Relaxed structures from a DFT study of these cases:
- bis(ethylcyclopentadienyl)ruthenium adsorbed on a full inhibitor layer of diethyl disulfide (bound by Et2S2 → 2 C2H5S*; 2.5 per nm²) on bare Ru(0001)
- the reaction Ru(EtCp)2 → C14H17Ru* + H* (by C-H scission; Ru(EtCp)2 = bis(ethylcyclopentadienyl)ruthenium) at a full inhibitor layer of diethyl disulfide (bound by Et2S2 → 2 C2H5S*; 2.5 per nm²) on bare Ru(0001)
- the reaction [C2H5S]* + Ru(EtCp)2 → EtCp* + [C2H5S]Ru(EtCp) (Ru(EtCp)2 = bis(ethylcyclopentadienyl)ruthenium) at a full inhibitor layer of diethyl disulfide (bound by Et2S2 → 2 C2H5S*; 2.5 per nm²) on bare Ru(0001)
- bis(ethylcyclopentadienyl)ruthenium adsorbed on a full inhibitor layer of diethyl disulfide (bound by Et2S2 → 2 C2H5S*; 2.5 per nm²), less one molecule per cell, on bare Ru(0001)
- the reaction Ru(EtCp)2 → C14H17Ru* + H* (by C-H scission; Ru(EtCp)2 = bis(ethylcyclopentadienyl)ruthenium) at a full inhibitor layer of diethyl disulfide (bound by Et2S2 → 2 C2H5S*; 2.5 per nm²), less one molecule per cell, on bare Ru(0001)

They can include metastable forms and reference structures, such as a clean host or a free molecule. Learned potentials proposed many of the starting structures, and made any amorphous part.

A slab (C30H58Ru101S8), relaxed in r2SCAN+rVV10 with the first 50 atoms held:
197
Lattice="13.485 0 0 -6.7425 11.6784 0 0 0 30" pbc="T T F"
Ru 0 1.557 6
Ru 2.697 1.557 6
Ru 5.394 1.557 6
Ru 8.091 1.557 6
Ru 10.788 1.557 6
Ru -1.349 3.893 6
Ru 1.348 3.893 6
Ru 4.045 3.893 6
Ru 6.742 3.893 6
Ru 9.439 3.893 6
Ru -2.697 6.229 6
Ru 0 6.229 6
Ru 2.697 6.229 6
Ru 5.394 6.229 6
Ru 8.091 6.229 6
Ru -4.046 8.564 6
Ru -1.349 8.564 6
Ru 1.348 8.564 6
Ru 4.045 8.564 6
Ru 6.742 8.564 6
Ru -5.394 10.9 6
Ru -2.697 10.9 6
Ru 0 10.9 6
Ru 2.697 10.9 6
Ru 5.394 10.9 6
Ru 1.348 0.779 8.126
Ru 4.045 0.779 8.126
Ru 6.742 0.779 8.126
Ru 9.439 0.779 8.126
Ru 12.136 0.779 8.126
Ru 0 3.114 8.126
Ru 2.697 3.114 8.126
Ru 5.394 3.114 8.126
Ru 8.091 3.114 8.126
Ru 10.788 3.114 8.126
Ru -1.349 5.45 8.126
Ru 1.348 5.45 8.126
Ru 4.045 5.45 8.126
Ru 6.742 5.45 8.126
Ru 9.439 5.45 8.126
Ru -2.697 7.786 8.126
Ru 0 7.786 8.126
Ru 2.697 7.786 8.126
Ru 5.394 7.786 8.126
Ru 8.091 7.786 8.126
Ru -4.046 10.121 8.126
Ru -1.349 10.121 8.126
Ru 1.348 10.121 8.126
Ru 4.045 10.121 8.126
Ru 6.742 10.121 8.126
Ru 2.697 1.559 10.234
Ru 5.39 1.562 10.25
Ru 8.093 1.555 10.244
Ru 10.795 1.558 10.234
Ru 6.744 3.892 10.23
Ru 9.447 3.887 10.246
Ru -2.691 6.234 10.23
Ru 2.693 6.229 10.248
Ru -4.039 8.559 10.239
Ru -1.343 8.571 10.247
Ru 1.346 8.558 10.248
Ru 4.05 8.559 10.238
Ru 6.744 8.564 10.235
Ru -5.394 10.908 10.243
Ru 0 10.894 10.229
Ru -0.003 1.553 10.254
Ru -1.345 3.896 10.261
Ru 1.356 3.887 10.255
Ru 4.037 3.889 10.254
Ru 0.004 6.221 10.268
Ru 5.404 6.229 10.252
Ru 8.084 6.22 10.251
Ru -2.689 10.899 10.26
Ru 2.699 10.894 10.259
Ru 5.39 10.907 10.252
Ru 1.317 0.783 12.32
Ru 4.034 0.789 12.314
Ru 6.743 0.771 12.305
Ru 9.44 0.777 12.314
Ru 12.167 0.772 12.334
Ru 0.004 3.145 12.282
Ru 5.397 3.113 12.319
Ru 8.086 3.117 12.301
Ru 10.794 3.111 12.325
Ru -1.35 5.426 12.329
Ru 4.026 5.435 12.275
Ru 6.743 5.469 12.334
Ru 9.442 5.459 12.302
Ru 0.027 7.729 12.346
Ru -2.677 7.786 12.292
Ru 2.727 7.793 12.306
Ru 5.413 7.762 12.314
Ru 8.061 7.793 12.312
Ru -4.032 10.102 12.313
Ru -1.37 10.105 12.329
Ru 1.343 10.126 12.307
Ru 4.053 10.115 12.319
Ru 6.778 10.133 12.3
Ru 2.705 3.159 12.354
Ru 1.364 5.466 12.351
S 2.665 1.542 14.011
S 10.787 1.545 14.015
S 6.77 3.869 14.018
S -2.784 6.317 14.047
S 0.005 10.912 14.006
S 4.105 8.473 14.056
S 8.051 9.329 14.067
S 1.001 6.717 14.329
H -0.486 4.903 14.967
H 4.074 5.715 15.156
H -2.658 9.11 15.205
H 5.73 10.584 15.426
C 0.153 5.582 15.529
H 5.674 6.393 15.452
H 2.473 11 15.539
H 1.827 4.237 15.629
H 9.174 4.209 15.609
H -1.214 8.204 15.602
C -3.045 7.061 15.732
C 2.855 1.369 15.839
H 4.976 1.674 15.752
C 7.104 3.652 15.823
C 4.641 6.39 15.808
H -4.122 7.229 15.792
C 4.042 7.777 15.775
H 1.777 9.406 15.754
C 7.464 9.381 15.822
C 0.339 10.984 15.822
C 10.853 1.59 15.861
H -0.608 2.327 15.864
H 7.249 2.576 15.948
C -2.261 8.347 15.879
H -6.333 11.52 15.857
H 2.885 0.289 16.013
H 2.985 7.76 16.046
H 6.912 8.448 15.961
H 6.969 0.355 16.099
H 4.051 3.139 16.073
H -1.832 3.581 16.055
H 8.113 5.522 16.111
C 1.721 10.44 16.096
C 6.606 10.601 16.079
H 11.055 0.565 16.174
H 9.849 1.871 16.189
C 8.313 4.457 16.235
H -0.466 6.196 16.188
H 1.952 1.786 16.292
C 4.114 2.071 16.292
C 11.915 2.558 16.33
C 1.216 4.835 16.311
H -0.443 10.401 16.312
H 6.2 3.954 16.353
H 4.573 8.49 16.411
H -5.122 9.355 16.442
H -2.763 6.293 16.458
H 4.607 5.991 16.828
H 1.872 5.524 16.851
H -2.303 8.709 16.912
H 0.751 4.17 17.046
H 6.284 10.626 17.126
H 0.495 8.167 17.183
H 1.945 10.475 17.167
H 8.563 4.269 17.284
H 4.272 1.938 17.367
H 12.03 2.506 17.416
H -2.071 11.004 17.986
C 0.432 7.977 18.244
H 7.158 0.256 18.446
H -4.282 10.197 18.425
H -1.607 7.074 18.488
H -3.606 8.618 18.833
C -0.678 7.4 18.935
C -1.573 11.027 18.945
H 2.412 8.695 19.004
C 1.449 8.249 19.208
C -4.186 9.458 19.223
C -0.254 11.523 19.186
H -5.189 9.102 19.466
Ru -0.327 9.406 19.712
C -2.12 10.567 20.19
C -0.358 7.309 20.327
C -3.506 10.061 20.445
C 0.964 7.84 20.49
C 0.027 11.372 20.578
H -4.114 10.895 20.818
H -2.273 6.844 21.098
H 0.948 11.642 21.073
C -1.122 10.787 21.193
H -1.073 5.594 21.342
H -3.469 9.328 21.257
C -1.227 6.68 21.372
H 1.499 7.934 21.424
H -1.227 10.548 22.241
C -0.974 7.179 22.788
H -1.104 8.26 22.843
H 0.042 6.948 23.113
H -1.66 6.711 23.495

A slab (C30H58Ru101S8), relaxed in r2SCAN+rVV10 with the first 50 atoms held:
197
Lattice="13.485 0 0 -6.7425 11.6784 0 0 0 30" pbc="T T F"
Ru 0 1.557 6
Ru 2.697 1.557 6
Ru 5.394 1.557 6
Ru 8.091 1.557 6
Ru 10.788 1.557 6
Ru -1.349 3.893 6
Ru 1.348 3.893 6
Ru 4.045 3.893 6
Ru 6.742 3.893 6
Ru 9.439 3.893 6
Ru -2.697 6.229 6
Ru 0 6.229 6
Ru 2.697 6.229 6
Ru 5.394 6.229 6
Ru 8.091 6.229 6
Ru -4.046 8.564 6
Ru -1.349 8.564 6
Ru 1.348 8.564 6
Ru 4.045 8.564 6
Ru 6.742 8.564 6
Ru -5.394 10.9 6
Ru -2.697 10.9 6
Ru 0 10.9 6
Ru 2.697 10.9 6
Ru 5.394 10.9 6
Ru 1.348 0.779 8.126
Ru 4.045 0.779 8.126
Ru 6.742 0.779 8.126
Ru 9.439 0.779 8.126
Ru 12.136 0.779 8.126
Ru 0 3.114 8.126
Ru 2.697 3.114 8.126
Ru 5.394 3.114 8.126
Ru 8.091 3.114 8.126
Ru 10.788 3.114 8.126
Ru -1.349 5.45 8.126
Ru 1.348 5.45 8.126
Ru 4.045 5.45 8.126
Ru 6.742 5.45 8.126
Ru 9.439 5.45 8.126
Ru -2.697 7.786 8.126
Ru 0 7.786 8.126
Ru 2.697 7.786 8.126
Ru 5.394 7.786 8.126
Ru 8.091 7.786 8.126
Ru -4.046 10.121 8.126
Ru -1.349 10.121 8.126
Ru 1.348 10.121 8.126
Ru 4.045 10.121 8.126
Ru 6.742 10.121 8.126
Ru 2.7 1.559 10.234
Ru 10.793 1.557 10.234
Ru 9.439 3.879 10.24
Ru -2.691 6.232 10.228
Ru 2.696 6.223 10.244
Ru 5.401 6.231 10.243
Ru 8.077 6.222 10.24
Ru -4.036 8.558 10.245
Ru 1.347 8.56 10.244
Ru 4.05 8.562 10.234
Ru 6.743 8.561 10.236
Ru -5.391 10.91 10.246
Ru -0.004 10.895 10.234
Ru 2.701 10.898 10.247
Ru 5.393 10.91 10.247
Ru 0 1.553 10.259
Ru 5.398 1.556 10.263
Ru 8.087 1.551 10.257
Ru -1.343 3.897 10.257
Ru 1.357 3.89 10.251
Ru 4.043 3.894 10.255
Ru 6.754 3.901 10.252
Ru 0.005 6.221 10.268
Ru -1.345 8.574 10.251
Ru -2.689 10.899 10.26
Ru 1.321 0.785 12.325
Ru 4.04 0.787 12.314
Ru 6.741 0.783 12.337
Ru 9.437 0.779 12.311
Ru 12.165 0.771 12.334
Ru 0.004 3.148 12.279
Ru 5.404 3.134 12.29
Ru 8.049 3.143 12.337
Ru 10.799 3.11 12.315
Ru 2.706 3.17 12.348
Ru -1.347 5.421 12.329
Ru 4.049 5.416 12.278
Ru 9.44 5.454 12.278
Ru 0.031 7.739 12.344
Ru -2.678 7.791 12.307
Ru 2.725 7.794 12.3
Ru 5.419 7.757 12.313
Ru 8.061 7.793 12.308
Ru -4.029 10.101 12.316
Ru -1.358 10.105 12.342
Ru 1.342 10.129 12.297
Ru 4.053 10.123 12.311
Ru 6.783 10.133 12.298
Ru 6.73 5.42 12.363
Ru 1.362 5.467 12.357
S 2.687 1.577 14.007
S 10.778 1.551 14.006
S -2.815 6.277 14.021
S 4.103 8.534 14.015
S 0.028 10.814 14.049
S 8.038 9.313 14.073
S 7.423 4.289 14.32
S 1.01 6.742 14.316
H 5.388 2.872 14.527
H -0.725 5.236 15.119
C 6.055 3.415 15.22
H 1.444 4.015 15.297
H 3.882 5.93 15.29
H 5.805 10.771 15.37
H -3.017 8.791 15.467
H 4.52 0.039 15.609
C 0.144 5.7 15.581
H 0.352 9.115 15.643
H 2.475 10.524 15.565
H 7.204 1.666 15.664
H 5.459 4.192 15.703
H 5.494 6.534 15.672
H 9.084 6.678 15.736
C 2.98 1.513 15.831
C 10.801 1.647 15.844
C -3.308 6.678 15.76
C 3.925 8.02 15.774
H 6.707 8.477 15.85
C 7.362 9.348 15.797
C 0.357 10.202 15.768
H -0.568 2.052 15.908
C 4.438 6.608 15.946
H -6.189 11.502 15.946
H 3.635 2.361 16.04
H -1.585 3.49 15.957
H 2.857 8.097 15.981
H -3.799 11.037 15.979
H 9.845 2.098 16.12
C 1.117 4.668 16.112
C 6.632 10.645 16.074
C 3.614 0.19 16.2
H 10.831 0.615 16.198
C 6.66 2.441 16.209
C -2.722 8.011 16.173
H -1.632 7.977 16.178
H 2.015 1.686 16.315
C 11.986 2.461 16.309
C 1.682 10.708 16.295
H -2.967 5.847 16.384
H -0.191 6.383 16.369
H 4.468 8.756 16.372
H -0.49 10.503 16.388
H 8.389 0.099 16.496
H -5.272 9.192 16.464
H 1.998 5.138 16.552
H 5.888 1.962 16.819
H 7.355 2.952 16.88
H 0.643 4.057 16.885
H 4.303 6.282 16.984
H 6.247 10.653 17.099
H -3.06 8.283 17.178
H 1.932 10.192 17.228
H 3.873 0.165 17.263
H 12.045 2.466 17.402
H 3.464 3.813 17.642
H 1.858 7.109 17.675
H 5.721 4.912 18.626
C 3.71 3.927 18.686
H -0.107 5.449 18.708
C 2.078 7.179 18.731
H -1.005 7.805 18.653
H 2.353 0.98 18.754
H 1.042 3.122 18.81
H 4.043 8.255 18.781
C 4.902 4.516 19.207
H -2.185 6.672 19.321
C 3.231 7.786 19.315
C -1.209 7.133 19.489
H 0.802 0.756 19.568
C 1.767 1.263 19.63
C -0.111 6.074 19.607
C 1.587 2.781 19.695
C 2.887 3.51 19.782
C 1.237 6.691 19.781
Ru 3.166 5.672 19.877
H -0.321 5.409 20.45
H -1.266 7.738 20.395
H 2.291 0.892 20.513
H 0.97 3.042 20.56
C 4.827 4.466 20.632
C 3.109 7.681 20.734
C 3.59 3.846 20.984
C 1.882 7.01 21.019
H 5.579 4.819 21.319
H 3.812 8.058 21.46
H 3.242 3.649 21.987
H 1.493 6.789 22.002

A slab (C16H40Ru100S8), relaxed in r2SCAN+rVV10 with the first 50 atoms held:
164
Lattice="13.485 0 0 -6.7425 11.6784 0 0 0 25" pbc="T T F"
Ru 0 1.557 6
Ru 2.697 1.557 6
Ru 5.394 1.557 6
Ru 8.091 1.557 6
Ru 10.788 1.557 6
Ru -1.349 3.893 6
Ru 1.348 3.893 6
Ru 4.045 3.893 6
Ru 6.742 3.893 6
Ru 9.439 3.893 6
Ru -2.697 6.229 6
Ru 0 6.229 6
Ru 2.697 6.229 6
Ru 5.394 6.229 6
Ru 8.091 6.229 6
Ru -4.046 8.564 6
Ru -1.349 8.564 6
Ru 1.348 8.564 6
Ru 4.045 8.564 6
Ru 6.742 8.564 6
Ru -5.394 10.9 6
Ru -2.697 10.9 6
Ru 0 10.9 6
Ru 2.697 10.9 6
Ru 5.394 10.9 6
Ru 1.348 0.779 8.126
Ru 4.045 0.779 8.126
Ru 6.742 0.779 8.126
Ru 9.439 0.779 8.126
Ru 12.136 0.779 8.126
Ru 0 3.114 8.126
Ru 2.697 3.114 8.126
Ru 5.394 3.114 8.126
Ru 8.091 3.114 8.126
Ru 10.788 3.114 8.126
Ru -1.349 5.45 8.126
Ru 1.348 5.45 8.126
Ru 4.045 5.45 8.126
Ru 6.742 5.45 8.126
Ru 9.439 5.45 8.126
Ru -2.697 7.786 8.126
Ru 0 7.786 8.126
Ru 2.697 7.786 8.126
Ru 5.394 7.786 8.126
Ru 8.091 7.786 8.126
Ru -4.046 10.121 8.126
Ru -1.349 10.121 8.126
Ru 1.348 10.121 8.126
Ru 4.045 10.121 8.126
Ru 6.742 10.121 8.126
Ru 2.704 1.558 10.241
Ru 10.797 1.556 10.232
Ru 1.354 3.889 10.233
Ru 6.748 3.891 10.246
Ru 9.446 3.892 10.232
Ru -2.694 6.228 10.232
Ru 2.696 6.223 10.247
Ru 5.396 6.229 10.234
Ru 8.088 6.224 10.243
Ru -2.693 10.898 10.235
Ru -0.001 10.887 10.234
Ru 2.705 10.893 10.249
Ru 5.391 10.896 10.245
Ru 0.001 1.548 10.259
Ru 5.398 1.554 10.253
Ru 8.092 1.554 10.26
Ru -1.343 3.891 10.258
Ru 4.04 3.89 10.263
Ru 0.003 6.216 10.257
Ru -4.034 8.568 10.255
Ru -1.356 8.563 10.258
Ru 1.352 8.57 10.256
Ru 4.045 8.573 10.257
Ru 6.738 8.579 10.26
Ru -5.394 10.901 10.263
Ru 1.333 0.797 12.326
Ru 4.035 0.791 12.309
Ru 6.741 0.757 12.311
Ru 9.442 0.764 12.308
Ru 12.163 0.761 12.328
Ru 0.011 3.149 12.28
Ru 5.44 3.094 12.337
Ru 8.068 3.131 12.32
Ru 10.791 3.104 12.317
Ru 2.7 3.15 12.333
Ru -1.348 5.406 12.34
Ru 4.048 5.447 12.317
Ru 9.453 5.446 12.289
Ru 1.349 5.459 12.326
Ru 6.759 5.471 12.314
Ru 0.01 7.748 12.31
Ru -2.701 7.785 12.334
Ru 2.703 7.796 12.321
Ru 5.387 7.842 12.325
Ru 8.099 7.795 12.263
Ru -4.044 10.089 12.328
Ru -1.376 10.096 12.315
Ru 1.388 10.11 12.319
Ru 4.048 10.088 12.295
Ru 6.76 10.119 12.363
S 10.801 1.536 14.006
S 2.757 1.61 14.037
S 5.386 6.289 14
S -0.007 10.757 14.017
S -2.746 6.133 14.094
S 1.238 6.966 14.151
S 6.826 3.292 14.301
S -5.344 10.044 14.294
H 7.668 7.701 14.871
H 7.958 1.396 15.295
H -0.214 5.479 15.307
H -4.194 8.231 15.344
C 8.238 8.513 15.335
H -1.659 8.687 15.416
H 6.209 1.299 15.512
H -0.28 2.041 15.526
H 9.954 4.344 15.451
H 8.874 5.735 15.541
C 7.069 1.965 15.571
H 1.485 5.089 15.61
C 9.917 5.423 15.615
C 0.752 5.896 15.596
H -1.27 3.489 15.668
C 3.368 1.625 15.782
C 11.116 1.642 15.819
H 4.216 2.312 15.754
C 5.488 6.14 15.841
C -0.126 10.155 15.766
H -2.289 10.281 15.793
H 4.052 4.539 15.895
H 0.67 9.413 15.851
H 3.735 0.613 15.962
H 6.377 5.534 16.028
C -1.496 9.571 16.038
C -1.13 2.477 16.055
H 11.231 0.61 16.157
H 3.369 6.141 16.167
H 5.637 7.153 16.214
H 10.217 2.072 16.267
C 4.227 5.503 16.377
H 0.11 11.009 16.405
H 1.875 3.001 16.521
C 7.726 8.833 16.728
H 6.688 9.17 16.697
H 1.506 1.297 16.815
C 2.309 2.033 16.78
C 7.193 2.61 16.94
C -2.914 5.858 16.907
C 0.694 6.665 16.898
H -0.112 7.399 16.883
H 8.027 3.315 16.97
H -1.881 5.515 16.967
H -2.917 6.946 17.007
H -0.895 2.532 17.122
H 1.63 7.188 17.101
H -1.588 9.292 17.093
H 6.285 3.161 17.2
H -5.164 9.63 17.18
H 7.785 7.952 17.375
H 4.299 5.356 17.459
H 7.361 1.851 17.711
H 0.508 5.977 17.728
H 2.749 2.112 17.779
H 10.028 5.44 17.76

A slab (C30H58Ru101S8), relaxed in r2SCAN+rVV10 with the first 50 atoms held:
197
Lattice="13.485 0 0 -6.7425 11.6784 0 0 0 30" pbc="T T F"
Ru 0 1.557 6
Ru 2.697 1.557 6
Ru 5.394 1.557 6
Ru 8.091 1.557 6
Ru 10.788 1.557 6
Ru -1.349 3.893 6
Ru 1.348 3.893 6
Ru 4.045 3.893 6
Ru 6.742 3.893 6
Ru 9.439 3.893 6
Ru -2.697 6.229 6
Ru 0 6.229 6
Ru 2.697 6.229 6
Ru 5.394 6.229 6
Ru 8.091 6.229 6
Ru -4.046 8.564 6
Ru -1.349 8.564 6
Ru 1.348 8.564 6
Ru 4.045 8.564 6
Ru 6.742 8.564 6
Ru -5.394 10.9 6
Ru -2.697 10.9 6
Ru 0 10.9 6
Ru 2.697 10.9 6
Ru 5.394 10.9 6
Ru 1.348 0.779 8.126
Ru 4.045 0.779 8.126
Ru 6.742 0.779 8.126
Ru 9.439 0.779 8.126
Ru 12.136 0.779 8.126
Ru 0 3.114 8.126
Ru 2.697 3.114 8.126
Ru 5.394 3.114 8.126
Ru 8.091 3.114 8.126
Ru 10.788 3.114 8.126
Ru -1.349 5.45 8.126
Ru 1.348 5.45 8.126
Ru 4.045 5.45 8.126
Ru 6.742 5.45 8.126
Ru 9.439 5.45 8.126
Ru -2.697 7.786 8.126
Ru 0 7.786 8.126
Ru 2.697 7.786 8.126
Ru 5.394 7.786 8.126
Ru 8.091 7.786 8.126
Ru -4.046 10.121 8.126
Ru -1.349 10.121 8.126
Ru 1.348 10.121 8.126
Ru 4.045 10.121 8.126
Ru 6.742 10.121 8.126
Ru 0.002 1.544 10.249
Ru 2.704 1.555 10.241
Ru 10.796 1.555 10.227
Ru -1.341 3.898 10.246
Ru 1.358 3.886 10.236
Ru 6.748 3.893 10.246
Ru 9.442 3.898 10.218
Ru -2.692 6.23 10.233
Ru 0.003 6.217 10.247
Ru 2.692 6.216 10.241
Ru 5.398 6.224 10.239
Ru 8.088 6.222 10.242
Ru 1.352 8.574 10.248
Ru 6.738 8.578 10.248
Ru -2.697 10.9 10.248
Ru -0.002 10.889 10.234
Ru 5.38 10.893 10.249
Ru 5.397 1.558 10.258
Ru 8.096 1.554 10.261
Ru 4.045 3.886 10.256
Ru -4.032 8.565 10.253
Ru -1.359 8.558 10.252
Ru 4.042 8.579 10.267
Ru -5.392 10.899 10.253
Ru 2.708 10.896 10.27
Ru 1.346 0.799 12.317
Ru 4.044 0.785 12.325
Ru 6.737 0.769 12.304
Ru 9.455 0.813 12.344
Ru 12.164 0.785 12.313
Ru 0.009 3.142 12.272
Ru 5.452 3.101 12.34
Ru 8.08 3.13 12.309
Ru 10.795 3.12 12.281
Ru 2.699 3.151 12.328
Ru -1.355 5.417 12.333
Ru 4.048 5.439 12.304
Ru 1.341 5.457 12.317
Ru 6.75 5.469 12.32
Ru 9.457 5.451 12.283
Ru 0.016 7.745 12.304
Ru -2.699 7.783 12.329
Ru 2.693 7.774 12.296
Ru 5.396 7.809 12.298
Ru 8.099 7.792 12.259
Ru -4.047 10.079 12.336
Ru -1.378 10.097 12.307
Ru 1.315 10.098 12.347
Ru 6.776 10.133 12.328
Ru 4.12 10.063 12.431
H 2.695 10.84 13.241
S 2.679 1.602 14.03
S 10.891 1.675 14.034
S 5.343 6.261 14.019
S -0.088 10.808 14.036
S -2.746 6.098 14.113
S 1.227 6.913 14.127
S 6.874 3.333 14.286
S -5.382 10.004 14.283
H 7.978 7.533 14.581
C 4.424 9.954 14.605
H 5.403 9.531 14.822
H 4.483 11.009 14.868
H 0.028 2.404 15.01
H 2.393 9.339 14.992
H -0.988 3.833 15.143
H 7.967 1.39 15.226
C 7.903 8.42 15.23
H 9.866 4.22 15.285
H -1.119 8.383 15.44
H 6.226 1.389 15.508
C 7.123 2.003 15.544
H -0.48 6.023 15.503
H 3.574 8.194 15.534
C 3.374 9.267 15.476
C -0.734 2.889 15.627
H 0.98 5.025 15.568
C 9.95 5.263 15.594
H 8.939 5.673 15.627
C 0.6 6.044 15.644
H 6.874 8.452 15.6
H -2.262 9.702 15.572
C 11.537 2.004 15.737
H 4.487 3.969 15.698
H 3.28 5.241 15.783
C 5.314 5.949 15.847
C -0.219 10.305 15.818
C 2.409 1.53 15.868
H -3.587 8.121 15.943
H 1.504 0.935 15.988
C -1.334 9.305 15.984
H 6.318 5.601 16.101
H 0.76 9.915 16.097
H 11.752 1.025 16.169
H 2.215 2.559 16.176
C 4.249 4.923 16.172
H -2.908 11.627 16.157
H 10.724 2.464 16.306
H 5.129 6.918 16.318
C -4.57 8.342 16.35
H -0.395 11.222 16.384
H 9.61 0.317 16.484
H 6.904 10.818 16.549
C 3.58 0.914 16.595
H 4.458 1.559 16.553
H -0.304 3.097 16.613
C 7.339 2.615 16.915
H 8.236 3.24 16.932
H -1.845 4.908 16.906
C -2.791 5.447 16.9
C 1.013 6.716 16.929
H -4.514 9.282 16.903
C 3.204 9.821 16.862
H 0.732 7.769 16.951
H -1.486 9.074 17.044
H -2.584 6.498 17.105
H 2.09 6.654 17.071
H 8.65 7.549 17.056
H 6.492 3.238 17.213
C 2.899 11.182 17.193
H 4.171 4.779 17.255
H 3.319 0.757 17.646
C 6.664 10.808 17.604
H 7.461 1.826 17.664
H 10.086 5.061 17.725
H 0.532 6.22 17.779
H -0.445 1.29 18.08
H 6.797 8.635 18.14
C 3.091 9.073 18.082
H 3.274 8.014 18.183
C 13.077 0.263 18.41
C 6.603 9.653 18.444
Ru 4.639 10.56 18.37
C 2.584 11.266 18.584
H 9.05 0.481 19.123
C 2.7 9.953 19.137
C 6.072 11.483 19.736
C 6.24 10.061 19.768
H 2.521 9.675 20.164
H 12.535 0.427 20.573
H 5.739 8.196 20.637
C 6.147 9.159 20.959
H 7.162 8.952 21.321
H 4.31 9.975 21.76
C 5.314 9.722 22.103
H 5.764 10.628 22.512
H 5.23 9 22.916
